Relaxed surfaces of SrSnO3 (Pnma)

Miller indices refer to the conventional cell with roughly a = 5.7 Å, b = 8.1 Å, c = 5.7 Å. A slab's termination, or an adsorbate's site, needn't be the most stable one. Unless it was free, the lattice is the bulk crystal's, which may come from another functional.

A (001) slab with H added as an adsorbate (1 H, 24 O, 8 Sn and 8 Sr atoms), relaxed in r2SCAN with the first 28 atoms held:
41
Lattice="5.7296 0 0 0 8.0872 0 0 0 26.47" pbc="T T F"
O 4.601 4.121 6.688
O 4.601 8.01 6.688
Sr 0.01 2.022 7.325
O 2.62 2.022 7.292
Sr 0.04 6.065 7.589
Sn 3.003 0.048 7.788
Sn 3.003 3.996 7.788
O 2.622 6.065 7.878
O 1.199 0.21 8.792
O 1.199 3.833 8.792
O 4.009 0.229 9.521
O 4.009 3.815 9.521
O 5.631 6.065 10.164
Sn 0.035 4.046 10.527
Sn 0.035 8.085 10.527
Sr 2.699 2.022 10.609
Sr 3.024 6.065 10.584
O 0.136 2.022 10.888
O 1.681 4.299 11.735
O 1.681 7.831 11.735
O 4.545 4.299 12.235
O 4.545 7.831 12.235
O 3.001 2.022 13.082
Sr 5.564 2.022 13.361
Sn 2.9 4.046 13.443
Sr 0.159 6.065 13.386
Sn 2.9 8.085 13.443
O 2.766 6.065 13.806
O 1.19 3.778 14.526
O 1.231 0.277 14.637
O 4.09 0.195 15.103
O 4.139 3.881 15.104
O 5.588 6.075 16.236
Sn 0.085 0.058 16.275
Sn 0.216 4.003 16.296
Sr 3.022 5.997 16.306
Sr 2.939 2.098 16.4
O 5.491 2.03 16.782
O 1.911 4.11 17.298
O 1.934 8.035 17.449
H 1.683 8.012 18.379

A (001) slab with H added as an adsorbate (1 H, 24 O, 8 Sn and 8 Sr atoms), relaxed in r2SCAN with the first 28 atoms held:
41
Lattice="5.7296 0 0 0 8.0872 0 0 0 26.47" pbc="T T F"
O 4.601 4.121 6.688
O 4.601 8.01 6.688
Sr 0.01 2.022 7.325
O 2.62 2.022 7.292
Sr 0.04 6.065 7.589
Sn 3.003 0.048 7.788
Sn 3.003 3.996 7.788
O 2.622 6.065 7.878
O 1.199 0.21 8.792
O 1.199 3.833 8.792
O 4.009 0.229 9.521
O 4.009 3.815 9.521
O 5.631 6.065 10.164
Sn 0.035 4.046 10.527
Sn 0.035 8.085 10.527
Sr 2.699 2.022 10.609
Sr 3.024 6.065 10.584
O 0.136 2.022 10.888
O 1.681 4.299 11.735
O 1.681 7.831 11.735
O 4.545 4.299 12.235
O 4.545 7.831 12.235
O 3.001 2.022 13.082
Sr 5.564 2.022 13.361
Sn 2.9 4.046 13.443
Sr 0.159 6.065 13.386
Sn 2.9 8.085 13.443
O 2.766 6.065 13.806
O 1.115 0.197 14.446
O 1.18 3.834 14.507
O 4.066 0.225 15.161
O 4.142 3.818 15.158
H 3.343 0.134 15.883
Sn 0.47 0.035 16.34
Sn 0.306 3.993 16.304
O 5.683 6.103 16.264
Sr 3.162 5.869 16.38
O 5.694 1.973 16.828
Sr 3.212 2.235 16.968
O 2.345 8.075 17.036
O 1.942 4.138 17.407

A (001) slab (24 O, 8 Sn and 8 Sr atoms), relaxed in HSE06+D4 with the first 28 atoms held:
40
Lattice="5.7296 0 0 0 8.0872 0 0 0 26.47" pbc="T T F"
O 4.601 4.121 6.688
O 4.601 8.01 6.688
Sr 0.01 2.022 7.325
O 2.62 2.022 7.292
Sr 0.04 6.065 7.589
Sn 3.003 0.048 7.788
Sn 3.003 3.996 7.788
O 2.622 6.065 7.878
O 1.199 0.21 8.792
O 1.199 3.833 8.792
O 4.009 0.229 9.521
O 4.009 3.815 9.521
O 5.631 6.065 10.164
Sn 0.035 4.046 10.527
Sn 0.035 8.085 10.527
Sr 2.699 2.022 10.609
Sr 3.024 6.065 10.584
O 0.136 2.022 10.888
O 1.681 4.299 11.735
O 1.681 7.831 11.735
O 4.545 4.299 12.235
O 4.545 7.831 12.235
O 3.001 2.022 13.082
Sr 5.564 2.022 13.361
Sn 2.9 4.046 13.443
Sr 0.159 6.065 13.386
Sn 2.9 8.085 13.443
O 2.766 6.065 13.806
O 1.137 0.229 14.421
O 1.137 3.815 14.421
O 4.057 0.204 15.17
O 4.057 3.839 15.17
Sn 0.137 0.047 16.143
Sn 0.137 3.996 16.143
O 5.483 6.065 16.068
Sr 2.904 6.065 16.363
Sr 2.877 2.022 16.618
O 5.478 2.022 16.624
O 1.729 4.118 17.238
O 1.729 8.013 17.238

A (001) slab with H added as an adsorbate (1 H, 24 O, 8 Sn and 8 Sr atoms, net moment 1 μB), relaxed in HSE06+D4 with the first 28 atoms held:
41
Lattice="5.7296 0 0 0 8.0872 0 0 0 26.47" pbc="T T F"
O 4.601 4.121 6.688
O 4.601 8.01 6.688
Sr 0.01 2.022 7.325
O 2.62 2.022 7.292
Sr 0.04 6.065 7.589
Sn 3.003 0.048 7.788
Sn 3.003 3.996 7.788
O 2.622 6.065 7.878
O 1.199 0.21 8.792
O 1.199 3.833 8.792
O 4.009 0.229 9.521
O 4.009 3.815 9.521
O 5.631 6.065 10.164
Sn 0.035 4.046 10.527
Sn 0.035 8.085 10.527
Sr 2.699 2.022 10.609
Sr 3.024 6.065 10.584
O 0.136 2.022 10.888
O 1.681 4.299 11.735
O 1.681 7.831 11.735
O 4.545 4.299 12.235
O 4.545 7.831 12.235
O 3.001 2.022 13.082
Sr 5.564 2.022 13.361
Sn 2.9 4.046 13.443
Sr 0.159 6.065 13.386
Sn 2.9 8.085 13.443
O 2.766 6.065 13.806
O 1.176 3.765 14.434
O 1.22 0.269 14.638
O 4.077 0.223 15.081
O 4.117 3.871 15.112
O 5.606 6.018 16.029
Sn 0.227 4.015 16.17
Sn 0.052 0.054 16.285
Sr 3.031 6.039 16.275
Sr 2.942 2.088 16.408
O 5.521 2.107 16.677
O 1.872 4.148 17.217
O 1.944 8.036 17.42
H 1.687 7.984 18.344
